Relaxed crystal structures

Ni10SnGeO8(BO3)4 (P21/m), relaxed in r2SCAN+U:
{"group": "P2_1/m", "cell": {"a": 9.253, "b": 6.043, "c": 12.22, "beta": 90.26}, "sites": [["Ni", "2a", 0, 0, 0], ["Ni", "2d", 0.5, 0, 0.5], ["Ni", "2e", 0.0089, 0.25, 0.4986], ["Ni", "2e", 0.5077, 0.25, 0.0019], ["Ni", "2e", 0.2597, 0.25, 0.3868], ["Ni", "2e", 0.7603, 0.25, 0.1154], ["Ni", "4f", -0.003, 0.5004, 0.7162], ["Ni", "4f", 0.5046, 0.5006, 0.7798], ["Sn", "2e", 0.2395, 0.25, 0.8827], ["Ge", "2e", 0.7407, 0.25, 0.6132], ["B", "2e", 0.227, 0.25, 0.1432], ["B", "2e", 0.7307, 0.25, 0.3617], ["B", "2e", 0.2771, 0.25, 0.6352], ["B", "2e", 0.7733, 0.25, 0.8599], ["O", "2e", 0.1292, 0.25, 0.6395], ["O", "2e", 0.6254, 0.25, 0.8598], ["O", "2e", 0.1506, 0.25, 0.044], ["O", "2e", 0.6565, 0.25, 0.4618], ["O", "2e", 0.1508, 0.25, 0.239], ["O", "2e", 0.65, 0.25, 0.2673], ["O", "2e", 0.3535, 0.25, 0.5396], ["O", "2e", 0.8527, 0.25, 0.955], ["O", "2e", 0.3536, 0.25, 0.7337], ["O", "2e", 0.8429, 0.25, 0.7582], ["O", "2e", 0.3755, 0.25, 0.1428], ["O", "2e", 0.8798, 0.25, 0.3597], ["O", "4f", 0.1021, -0.0002, 0.8555], ["O", "4f", 0.6139, 0.0193, 0.6418], ["O", "4f", 0.12, 0.5258, 0.4233], ["O", "4f", 0.6121, 0.5078, 0.0794]]}
